Relaxed structures: Fd-3m Si(100) on F-43m CdS(100)

5 cells of Si(100) on 4 of CdS(100), with [031] along [01-1]; the film is strained by −3.5% and −3.5% in the plane and +3.1% along its normal. The learned potential PET-MAD placed the film on the substrate, for up to three pairs of terminations. DFT then relaxed up to 6 Å on each side of the interface, with the rest of the substrate held and the rest of the film rigid, and the same atoms of each slab alone.

The interface (Cd32H10S32Si85), relaxed in r2SCAN+rVV10:
159
Lattice="0 8.2902 0 -8.2902 0 0 0 0 61.44" pbc="T T F"
S -6.318 4.136 6.704
S -2.173 8.281 6.704
Cd -2.044 1.603 8.45
Cd -6.193 2.537 8.462
Cd -6.189 5.748 8.45
Cd -2.048 6.682 8.462
S -8.282 2.068 9.865
S -4.129 2.076 9.862
S -8.274 6.221 9.862
S -4.137 6.213 9.865
Cd -4.167 0.001 11.333
Cd -4.126 4.144 11.339
Cd -0.021 4.146 11.333
Cd -8.271 8.289 11.339
S -6.218 0 12.792
S -2.072 0 12.792
S -6.218 4.145 12.792
S -2.072 4.145 12.792
Cd -6.218 2.072 14.257
Cd -2.072 2.072 14.257
Cd -6.218 6.218 14.257
Cd -2.072 6.218 14.257
S -4.145 2.072 15.723
S 0 2.072 15.723
S -4.145 6.218 15.723
S 0 6.218 15.723
Cd -4.145 0 17.188
Cd 0 0 17.188
Cd -4.145 4.145 17.188
Cd 0 4.145 17.188
S -6.218 0 18.654
S -2.072 0 18.654
S -6.218 4.145 18.654
S -2.072 4.145 18.654
Cd -6.218 2.072 20.119
Cd -2.072 2.072 20.119
Cd -6.218 6.218 20.119
Cd -2.072 6.218 20.119
S -4.145 2.072 21.585
S 0 2.072 21.585
S -4.145 6.218 21.585
S 0 6.218 21.585
Cd -4.145 0 23.05
Cd 0 0 23.05
Cd -4.145 4.145 23.05
Cd 0 4.145 23.05
S -6.218 0 24.516
S -2.072 0 24.516
S -6.218 4.145 24.516
S -2.072 4.145 24.516
Cd -1.831 2.087 25.91
Cd -6.119 2.056 26.004
Cd -6.405 6.231 25.967
Cd -2.196 6.221 26.031
S -3.886 1.52 27.226
S -4.353 5.882 27.417
S -8.199 2.533 27.463
S -0.113 6.612 27.547
Cd -4.333 3.582 28.571
Cd -0.075 0.5 29.028
Cd -8.048 4.639 29.105
Cd -4.199 7.882 29.139
S -5.808 1.597 29.714
S -2.676 4.578 30.307
Si -3.755 6.438 31.267
Si -1.017 0.784 31.397
Si -7.073 4.43 31.483
Si -6.004 2.308 31.71
Si -2.117 2.979 31.789
Si -5.57 5.793 32.663
Si -2.287 7.562 32.701
Si -7.467 0.972 32.878
Si -4.049 2.529 32.956
Si -0.554 4.166 32.994
Si -6.482 7.491 34.065
Si -3.232 0.788 34.236
Si -1.437 5.945 34.183
Si -4.777 4.279 34.275
Si -8.136 2.529 34.435
Si -4.893 0.008 35.61
Si -3.088 5.084 35.619
Si -8.078 6.706 35.601
Si -1.579 1.672 35.658
Si -6.419 3.401 35.676
Si -0.668 0.058 37.028
Si -5.642 1.716 37.028
Si -2.326 3.374 37.028
Si -7.3 5.032 37.028
Si -3.984 6.69 37.028
Si -7.3 0.887 38.427
Si -3.984 2.545 38.427
Si -0.668 4.203 38.427
Si -5.642 5.861 38.427
Si -2.326 7.519 38.427
Si -3.155 0.887 39.826
Si -8.129 2.545 39.826
Si -4.813 4.203 39.826
Si -1.497 5.861 39.826
Si -6.471 7.519 39.826
Si -4.813 0.058 41.225
Si -1.497 1.716 41.225
Si -6.471 3.374 41.225
Si -3.155 5.032 41.225
Si -8.129 6.69 41.225
Si -0.668 0.058 42.625
Si -5.642 1.716 42.625
Si -2.326 3.374 42.625
Si -7.3 5.032 42.625
Si -3.984 6.69 42.625
Si -7.3 0.887 44.024
Si -3.984 2.545 44.024
Si -0.668 4.203 44.024
Si -5.642 5.861 44.024
Si -2.326 7.519 44.024
Si -3.155 0.887 45.423
Si -8.129 2.545 45.423
Si -4.813 4.203 45.423
Si -1.497 5.861 45.423
Si -6.471 7.519 45.423
Si -4.813 0.058 46.823
Si -1.497 1.716 46.823
Si -6.471 3.374 46.823
Si -3.155 5.032 46.823
Si -8.129 6.69 46.823
Si -0.668 0.058 48.222
Si -5.642 1.716 48.222
Si -2.326 3.374 48.222
Si -7.3 5.032 48.222
Si -3.984 6.69 48.222
Si -7.301 0.889 49.617
Si -3.985 2.547 49.617
Si -0.669 4.205 49.617
Si -5.643 5.863 49.617
Si -2.327 7.521 49.617
Si -3.155 0.889 51.014
Si -8.13 2.547 51.014
Si -4.813 4.205 51.014
Si -1.497 5.863 51.014
Si -6.471 7.521 51.014
Si -4.816 0.062 52.407
Si -1.5 1.72 52.407
Si -6.474 3.378 52.407
Si -3.158 5.036 52.407
Si -8.132 6.694 52.407
Si -0.663 0.065 53.777
Si -5.637 1.723 53.777
Si -2.321 3.381 53.777
Si -7.295 5.04 53.777
Si -3.979 6.697 53.777
H -7.95 0.567 54.712
H -6.622 1.231 54.737
H -4.634 2.225 54.712
H -3.306 2.889 54.737
H -1.318 3.884 54.712
H -8.28 4.547 54.737
H -6.292 5.542 54.712
H -4.964 6.205 54.737
H -2.976 7.199 54.712
H -1.648 7.864 54.737

The strained slab of Fd-3m Si(100) alone (H10Si85), relaxed in r2SCAN+rVV10:
95
Lattice="0 8.2902 0 -8.2902 0 0 0 0 38.4" pbc="T T F"
Si -1.031 0.692 7.522
Si -7.126 4.599 7.558
Si -2.476 3.709 7.709
Si -3.495 5.759 8.236
Si -6.147 2.623 8.306
Si -7.498 0.879 9.007
Si -5.678 5.725 9.033
Si -2.169 7.522 8.995
Si -3.984 2.632 9.121
Si -0.629 4.225 9.071
Si -3.196 0.847 10.393
Si -6.463 7.523 10.351
Si -8.229 2.55 10.516
Si -1.374 5.904 10.495
Si -4.812 4.224 10.617
Si -4.839 0.045 11.829
Si -1.573 1.669 11.875
Si -6.523 3.356 11.901
Si -3.079 5.068 11.885
Si -8.045 6.733 11.888
Si -0.669 0.058 13.27
Si -5.643 1.716 13.27
Si -2.327 3.374 13.27
Si -7.301 5.032 13.27
Si -3.985 6.69 13.27
Si -7.301 0.887 14.669
Si -3.985 2.545 14.669
Si -0.669 4.203 14.669
Si -5.643 5.861 14.669
Si -2.327 7.519 14.669
Si -3.156 0.887 16.069
Si -8.13 2.545 16.069
Si -4.814 4.203 16.069
Si -1.498 5.861 16.069
Si -6.472 7.519 16.069
Si -4.814 0.058 17.468
Si -1.498 1.716 17.468
Si -6.472 3.374 17.468
Si -3.156 5.032 17.468
Si -8.13 6.69 17.468
Si -0.669 0.058 18.867
Si -5.643 1.716 18.867
Si -2.327 3.374 18.867
Si -7.301 5.032 18.867
Si -3.985 6.69 18.867
Si -7.301 0.887 20.267
Si -3.985 2.545 20.267
Si -0.669 4.203 20.267
Si -5.643 5.861 20.267
Si -2.327 7.519 20.267
Si -3.156 0.887 21.666
Si -8.13 2.545 21.666
Si -4.814 4.203 21.666
Si -1.498 5.861 21.666
Si -6.472 7.519 21.666
Si -4.814 0.058 23.065
Si -1.498 1.716 23.065
Si -6.472 3.374 23.065
Si -3.156 5.032 23.065
Si -8.13 6.69 23.065
Si -0.669 0.058 24.465
Si -5.643 1.716 24.465
Si -2.327 3.374 24.465
Si -7.301 5.032 24.465
Si -3.985 6.69 24.465
Si -7.302 0.89 25.859
Si -3.986 2.548 25.859
Si -0.67 4.206 25.859
Si -5.644 5.864 25.859
Si -2.328 7.522 25.859
Si -3.156 0.89 27.257
Si -8.13 2.548 27.257
Si -4.814 4.206 27.257
Si -1.498 5.864 27.257
Si -6.472 7.522 27.257
Si -4.816 0.063 28.65
Si -1.5 1.721 28.65
Si -6.474 3.379 28.65
Si -3.158 5.037 28.65
Si -8.133 6.695 28.65
Si -0.663 0.066 30.02
Si -5.638 1.724 30.02
Si -2.321 3.382 30.02
Si -7.296 5.04 30.02
Si -3.979 6.698 30.02
H -7.951 0.568 30.954
H -6.623 1.232 30.98
H -4.635 2.226 30.954
H -3.307 2.89 30.98
H -1.319 3.884 30.954
H -8.281 4.548 30.98
H -6.293 5.542 30.954
H -4.965 6.206 30.98
H -2.977 7.2 30.954
H -1.649 7.864 30.98

The interface (Cd32H10S32Si85), relaxed in r2SCAN+rVV10:
159
Lattice="0 8.2902 0 -8.2902 0 0 0 0 60.48" pbc="T T F"
Cd -4.143 4.137 7.154
Cd -8.288 8.282 7.154
S -6.468 4.144 7.359
S -1.817 4.143 7.355
S -5.963 8.288 7.355
S -2.323 8.289 7.359
Cd -6.217 2.069 8.846
Cd -2.072 2.071 8.848
Cd -6.217 6.216 8.848
Cd -2.072 6.214 8.846
S -4.145 2.085 10.331
S 0.001 2.061 10.331
S -4.144 6.206 10.331
S 0 6.23 10.331
Cd -4.145 0 11.781
Cd 0 0 11.781
Cd -4.145 4.145 11.781
Cd 0 4.145 11.781
S -6.218 0 13.246
S -2.072 0 13.246
S -6.218 4.145 13.246
S -2.072 4.145 13.246
Cd -6.218 2.072 14.712
Cd -2.072 2.072 14.712
Cd -6.218 6.218 14.712
Cd -2.072 6.218 14.712
S -4.145 2.072 16.177
S 0 2.072 16.177
S -4.145 6.218 16.177
S 0 6.218 16.177
Cd -4.145 0 17.643
Cd 0 0 17.643
Cd -4.145 4.145 17.643
Cd 0 4.145 17.643
S -6.218 0 19.108
S -2.072 0 19.108
S -6.218 4.145 19.108
S -2.072 4.145 19.108
Cd -6.218 2.072 20.574
Cd -2.072 2.072 20.574
Cd -6.218 6.218 20.574
Cd -2.072 6.218 20.574
S -4.145 2.072 22.039
S 0 2.072 22.039
S -4.145 6.218 22.039
S 0 6.218 22.039
Cd -4.145 0 23.505
Cd 0 0 23.505
Cd -4.145 4.145 23.505
Cd 0 4.145 23.505
S -6.179 8.122 24.906
S -2.127 0.002 25.012
S -6.21 4.173 24.961
S -2.067 4.373 24.989
Cd -6.402 1.964 26.207
Cd -2.121 2.276 26.315
Cd -5.927 6.167 26.507
Cd -1.702 6.33 26.651
S -0.135 1.626 27.536
S -4.542 2.307 27.921
S -3.887 5.962 28.069
S -7.867 6.495 28.075
Cd -3.383 0.179 28.39
Cd -7.79 3.768 28.731
Si -5.801 2.578 29.815
Si -8.019 7.466 30.123
Si -1.768 0.372 30.236
Si -3.412 5.403 30.234
Si -1.376 4.258 30.257
Si -6.481 0.699 31.133
Si -4.801 3.939 31.385
Si -1.559 2.314 31.482
Si -0.025 5.636 31.544
Si -3.072 7.285 31.562
Si -8.069 1.533 32.745
Si -6.503 4.806 32.747
Si -4.913 8.115 32.694
Si -3.237 3.054 32.876
Si -1.534 6.458 33.052
Si -4.088 1.407 34.222
Si -7.304 3.167 34.201
Si -5.689 6.464 34.167
Si -0.657 8.205 34.235
Si -2.396 4.726 34.267
Si -2.368 0.65 35.613
Si -5.684 2.308 35.613
Si -0.71 3.966 35.613
Si -4.026 5.624 35.613
Si -7.342 7.282 35.613
Si -6.513 0.65 37.012
Si -1.539 2.308 37.012
Si -4.855 3.966 37.012
Si -8.171 5.624 37.012
Si -3.197 7.282 37.012
Si -8.171 1.479 38.412
Si -3.197 3.137 38.412
Si -6.513 4.795 38.412
Si -1.539 6.453 38.412
Si -4.855 8.111 38.412
Si -4.026 1.479 39.811
Si -7.342 3.137 39.811
Si -2.368 4.795 39.811
Si -5.684 6.453 39.811
Si -0.71 8.111 39.811
Si -2.368 0.65 41.21
Si -5.684 2.308 41.21
Si -0.71 3.966 41.21
Si -4.026 5.624 41.21
Si -7.342 7.282 41.21
Si -6.513 0.65 42.61
Si -1.539 2.308 42.61
Si -4.855 3.966 42.61
Si -8.171 5.624 42.61
Si -3.197 7.282 42.61
Si -8.171 1.479 44.009
Si -3.197 3.137 44.009
Si -6.513 4.795 44.009
Si -1.539 6.453 44.009
Si -4.855 8.111 44.009
Si -4.026 1.479 45.408
Si -7.342 3.137 45.408
Si -2.368 4.795 45.408
Si -5.684 6.453 45.408
Si -0.71 8.111 45.408
Si -2.368 0.65 46.807
Si -5.684 2.308 46.807
Si -0.71 3.966 46.807
Si -4.026 5.624 46.807
Si -7.342 7.282 46.807
Si -6.515 0.651 48.202
Si -1.541 2.309 48.202
Si -4.857 3.967 48.202
Si -8.173 5.625 48.202
Si -3.199 7.283 48.202
Si -8.173 1.48 49.6
Si -3.199 3.138 49.6
Si -6.515 4.796 49.6
Si -1.541 6.454 49.6
Si -4.857 8.112 49.6
Si -4.03 1.482 50.993
Si -7.346 3.14 50.993
Si -2.372 4.798 50.993
Si -5.688 6.456 50.993
Si -0.714 8.114 50.993
Si -2.375 0.645 52.363
Si -5.691 2.303 52.363
Si -0.717 3.961 52.363
Si -4.033 5.619 52.363
Si -7.349 7.277 52.363
H -6.193 1.3 53.297
H -1.883 1.63 53.323
H -1.219 2.958 53.297
H -5.199 3.288 53.323
H -4.535 4.616 53.297
H -0.225 4.946 53.323
H -7.851 6.274 53.297
H -3.541 6.604 53.323
H -2.877 7.932 53.297
H -6.857 8.262 53.323
